Relaxed structures: P-62m Pd2Si(0001) on P63mc GaN(0001)A

1 cell of Pd2Si(0001) on 4 of GaN(0001)A, with [11-20] along [11-20]; the film is strained by −1.6% and −1.6% in the plane and +2.8% along its normal. The learned potential PET-MAD placed the film on the substrate, for up to three pairs of terminations. DFT then relaxed up to 6 Å on each side of the interface, with the rest of the substrate held and the rest of the film rigid, and the same atoms of each slab alone.

The strained slab of P-62m Pd2Si(0001) alone (24 Pd and 12 Si atoms), relaxed in r2SCAN+rVV10:
36
Lattice="6.3647 0 0 -3.1824 5.512 0 0 0 25.6" pbc="T T F"
Si 5.927 0.529 6.565
Pd 2.012 0.527 6.674
Pd 4.708 2.654 6.674
Pd 1.513 3.916 6.675
Si 2.746 2.366 8.181
Si -0.439 4.205 8.193
Pd 4.24 0.527 8.378
Pd 0.406 1.987 8.376
Pd 3.583 4.577 8.379
Si 5.926 0.527 10.136
Pd 2.079 0.526 10.158
Pd 4.668 2.708 10.158
Pd 1.478 3.856 10.155
Pd 4.259 0.525 11.917
Pd 0.394 1.97 11.916
Si 2.743 2.362 11.917
Si -0.441 4.2 11.917
Pd 3.575 4.593 11.916
Pd 2.087 0.518 13.71
Si 5.925 0.526 13.711
Pd 4.668 2.716 13.711
Pd 1.47 3.855 13.711
Si 2.742 2.364 15.428
Si -0.439 4.202 15.431
Pd 4.259 0.53 15.497
Pd 0.396 1.968 15.497
Pd 3.574 4.593 15.497
Pd 2.052 0.523 17.265
Pd 4.68 2.686 17.265
Pd 1.492 3.882 17.264
Si 5.925 0.526 17.352
Si 2.741 2.364 18.774
Si -0.442 4.2 18.781
Pd 4.201 0.526 19.049
Pd 3.6 4.545 19.05
Pd 0.421 2.016 19.05

The interface (36 Ga, 36 N, 24 Pd and 12 Si atoms), relaxed in r2SCAN+rVV10:
108
Lattice="6.3647 0 0 -3.1824 5.512 0 0 0 50.4" pbc="T T F"
N 1.593 0.886 7.116
N -0.026 3.689 7.118
N 3.21 3.69 7.116
Ga 0.217 1.96 7.724
Ga 2.969 1.961 7.722
Ga 1.592 4.343 7.723
Ga -1.589 4.594 7.661
N -0.011 1.831 9.657
N 3.195 1.831 9.656
N -1.59 4.594 9.68
N 1.592 4.606 9.656
Ga 1.593 0.893 10.291
Ga 4.774 0.918 10.289
Ga -0.022 3.688 10.29
Ga 3.207 3.688 10.291
N 1.591 0.919 12.239
N 4.774 0.919 12.239
N 0 3.675 12.239
N 3.182 3.675 12.239
Ga 0 1.837 12.878
Ga 3.182 1.837 12.878
Ga -1.591 4.593 12.878
Ga 1.591 4.593 12.878
N 0 1.837 14.831
N 3.182 1.837 14.831
N -1.591 4.593 14.831
N 1.591 4.593 14.831
Ga 1.591 0.919 15.47
Ga 4.774 0.919 15.47
Ga 0 3.675 15.47
Ga 3.182 3.675 15.47
N 1.591 0.919 17.422
N 4.774 0.919 17.422
N 0 3.675 17.422
N 3.182 3.675 17.422
Ga 0 1.837 18.061
Ga 3.182 1.837 18.061
Ga -1.591 4.593 18.061
Ga 1.591 4.593 18.061
N 0 1.837 20.014
N 3.182 1.837 20.014
N -1.591 4.593 20.014
N 1.591 4.593 20.014
Ga 1.591 0.919 20.653
Ga 4.774 0.919 20.653
Ga 0 3.675 20.653
Ga 3.182 3.675 20.653
N 1.591 0.919 22.605
N 4.774 0.919 22.605
N 0 3.675 22.605
N 3.182 3.675 22.605
Ga 0 1.837 23.244
Ga 3.182 1.837 23.244
Ga -1.591 4.593 23.244
Ga 1.591 4.593 23.244
N 0 1.838 25.199
N 3.173 1.838 25.191
N -1.588 4.585 25.192
N 1.596 4.601 25.192
Ga 1.59 0.906 25.829
Ga 4.763 0.926 25.827
Ga 0.01 3.681 25.83
Ga 3.182 3.674 25.823
N 1.583 0.888 27.776
N 4.752 0.941 27.775
N 0.029 3.685 27.779
N 3.182 3.673 27.78
Ga 0 1.839 28.378
Ga 3.157 1.837 28.459
Ga -1.584 4.572 28.469
Ga 1.606 4.615 28.457
N 0 1.825 30.271
Si 3.176 0.004 30.78
Pd 2.245 2.274 30.828
Pd -1.497 3.57 30.832
Pd 2.429 5.185 30.825
Si -0.003 1.845 31.977
Pd 1.469 0.101 32.662
Pd 4.118 1.433 32.661
Si 3.18 3.676 32.672
Pd 0.769 3.992 32.658
Si 3.183 0.005 34.402
Pd 2.011 2.241 34.442
Pd -1.35 3.383 34.437
Pd 2.522 5.415 34.439
Pd 1.518 0.004 36.2
Pd 4.017 1.449 36.199
Si 0.002 1.841 36.2
Si 3.183 3.679 36.2
Pd 0.834 4.072 36.2
Si 3.184 0.004 37.994
Pd 1.927 2.195 37.995
Pd -1.271 3.333 37.995
Pd 2.529 5.509 37.994
Si 0.001 1.843 39.711
Si 3.185 3.68 39.715
Pd 1.518 0.009 39.781
Pd 4.019 1.447 39.78
Pd 0.833 4.072 39.781
Pd 5.676 0.002 41.548
Pd 1.939 2.164 41.549
Pd -1.249 3.361 41.547
Si 3.184 0.004 41.635
Si 0 1.843 43.058
Si 3.182 3.679 43.065
Pd 1.46 0.005 43.332
Pd 4.045 1.495 43.334
Pd 0.859 4.024 43.334

The interface (36 Ga, 36 N, 24 Pd and 12 Si atoms), relaxed in r2SCAN+rVV10:
108
Lattice="6.3647 0 0 -3.1824 5.512 0 0 0 50.4" pbc="T T F"
N 1.593 0.886 7.005
N -0.026 3.689 7.007
N 3.21 3.69 7.006
Ga 0.217 1.96 7.613
Ga 2.969 1.961 7.612
Ga 1.592 4.343 7.612
Ga -1.589 4.594 7.55
N -0.011 1.831 9.546
N 3.195 1.831 9.545
N 1.592 4.606 9.545
N -1.59 4.594 9.569
Ga 1.593 0.893 10.18
Ga 4.774 0.918 10.178
Ga -0.022 3.688 10.18
Ga 3.207 3.688 10.18
N 1.591 0.919 12.129
N 4.774 0.919 12.129
N 0 3.675 12.129
N 3.182 3.675 12.129
Ga 0 1.837 12.768
Ga 3.182 1.837 12.768
Ga -1.591 4.593 12.768
Ga 1.591 4.593 12.768
N 0 1.837 14.72
N 3.182 1.837 14.72
N -1.591 4.593 14.72
N 1.591 4.593 14.72
Ga 1.591 0.919 15.359
Ga 4.774 0.919 15.359
Ga 0 3.675 15.359
Ga 3.182 3.675 15.359
N 1.591 0.919 17.311
N 4.774 0.919 17.311
N 0 3.675 17.311
N 3.182 3.675 17.311
Ga 0 1.837 17.95
Ga 3.182 1.837 17.95
Ga -1.591 4.593 17.95
Ga 1.591 4.593 17.95
N 0 1.837 19.903
N 3.182 1.837 19.903
N -1.591 4.593 19.903
N 1.591 4.593 19.903
Ga 1.591 0.919 20.542
Ga 4.774 0.919 20.542
Ga 0 3.675 20.542
Ga 3.182 3.675 20.542
N 1.591 0.919 22.494
N 4.774 0.919 22.494
N 0 3.675 22.494
N 3.182 3.675 22.494
Ga 0 1.837 23.133
Ga 3.182 1.837 23.133
Ga -1.591 4.593 23.133
Ga 1.591 4.593 23.133
N 0.001 1.836 25.097
N 3.191 1.837 25.079
N -1.595 4.598 25.078
N 1.589 4.586 25.079
Ga 1.608 0.918 25.718
Ga 4.768 0.904 25.719
Ga -0.008 3.686 25.717
Ga 3.183 3.674 25.716
N 1.625 0.924 27.668
N 4.767 0.886 27.671
N -0.021 3.695 27.668
N 3.184 3.673 27.666
Ga 0.003 1.835 28.205
Ga 3.201 1.845 28.37
Ga -1.606 4.602 28.366
Ga 1.592 4.571 28.366
N 0.017 1.843 30.066
Pd 4.072 2.229 30.789
Pd 1.504 3.619 30.786
Pd -2.372 5.152 30.788
Si 0.006 5.505 30.849
Si 0.001 1.826 31.722
Si 3.191 3.666 32.561
Pd 4.953 0.19 32.688
Pd 2.126 1.424 32.698
Pd -0.699 3.872 32.693
Pd 4.071 2.248 34.474
Pd 1.53 3.615 34.473
Pd -2.385 5.131 34.475
Si 0.013 1.827 34.637
Si 0.008 5.505 34.607
Pd 5.12 0.343 36.273
Pd 1.922 1.482 36.273
Pd -0.643 3.657 36.273
Si 3.195 3.665 36.273
Si 0.012 1.828 38.069
Pd 4.027 2.22 38.068
Pd 1.529 3.664 38.069
Pd -2.336 5.109 38.068
Si 0.012 5.501 38.069
Pd 5.112 0.344 39.825
Pd 1.924 1.478 39.825
Pd -0.639 3.663 39.825
Si 3.195 3.665 39.839
Pd 4.034 2.206 41.6
Pd 1.512 3.67 41.599
Pd -2.325 5.122 41.6
Si 0.013 1.829 41.783
Si 0.012 5.503 41.81
Pd 5.162 0.275 43.303
Pd 1.966 1.554 43.301
Pd -0.726 3.656 43.303
Si 3.195 3.666 43.435

The strained slab of P-62m Pd2Si(0001) alone (24 Pd and 12 Si atoms), relaxed in r2SCAN+rVV10:
36
Lattice="6.3647 0 0 -3.1824 5.512 0 0 0 25.6" pbc="T T F"
Pd 4.06 2.157 6.55
Pd 1.474 3.659 6.55
Pd -2.299 5.145 6.554
Si 0.017 1.816 6.816
Si 0.017 5.49 6.861
Si 3.201 3.654 8.249
Pd 5.144 0.313 8.326
Pd 1.939 1.499 8.32
Pd -0.665 3.636 8.326
Pd 4.026 2.209 10.093
Pd 1.537 3.66 10.092
Pd -2.324 5.097 10.089
Si 0.017 1.819 10.203
Si 0.021 5.491 10.201
Pd 5.126 0.334 11.888
Pd 1.929 1.473 11.888
Pd -0.637 3.649 11.887
Si 3.201 3.656 11.888
Si 0.018 1.819 13.683
Pd 4.034 2.212 13.682
Pd 1.535 3.655 13.683
Pd -2.33 5.1 13.682
Si 0.019 5.493 13.683
Pd 5.118 0.335 15.439
Pd 1.93 1.469 15.44
Pd -0.633 3.654 15.44
Si 3.202 3.656 15.454
Pd 4.041 2.197 17.214
Pd 1.519 3.661 17.214
Pd -2.318 5.113 17.215
Si 0.02 1.82 17.397
Si 0.018 5.495 17.425
Pd 5.168 0.266 18.917
Pd 1.972 1.545 18.916
Pd -0.719 3.647 18.917
Si 3.201 3.657 19.049
